Relaxed surfaces of Mg2SbN3 (Cmc21)

Miller indices refer to the conventional cell with roughly a = 10.3 Å, b = 6.0 Å, c = 5.4 Å. A slab's termination, or an adsorbate's site, needn't be the most stable one. Unless it was free, the lattice is the bulk crystal's, which may come from another functional.

A (110) slab (12 Mg, 18 N and 6 Sb atoms), relaxed in r2SCAN+rVV10:
36
Lattice="5.3432 0 0 0 5.9044 0 0 0 28.06" pbc="T T F"
N 2.026 3.475 7.217
N 4.665 5.418 7.217
Mg 0.028 3.524 7.321
Sb 2.774 5.23 7.462
N 2.033 0.462 8.873
Mg 5.311 0.515 8.916
Mg 2.652 2.408 8.863
N 4.724 2.493 8.982
Sb 5.285 3.487 10.571
N 4.726 5.354 10.643
N 1.983 3.41 10.686
Mg 2.643 5.463 10.656
Mg 5.315 0.469 12.334
N 2.052 0.59 12.334
N 4.653 2.518 12.251
Sb 2.615 2.456 12.371
N 2.054 3.444 13.956
Mg 2.645 5.423 14.001
Mg 5.316 3.493 14.059
N 4.726 5.472 14.104
Sb 5.287 0.556 15.689
N 4.724 2.422 15.726
Mg 2.643 2.543 15.726
N 1.981 0.493 15.809
Mg 5.315 3.452 17.404
N 2.054 3.562 17.417
N 4.654 5.506 17.374
Sb 2.614 5.429 17.489
N 2.053 0.518 19.078
Mg 2.639 2.496 19.144
Mg 5.324 0.604 19.197
N 4.705 2.55 19.187
Sb 0.103 3.686 20.598
Mg 2.7 5.392 20.739
N 1.993 3.498 20.843
N 4.697 5.441 20.843
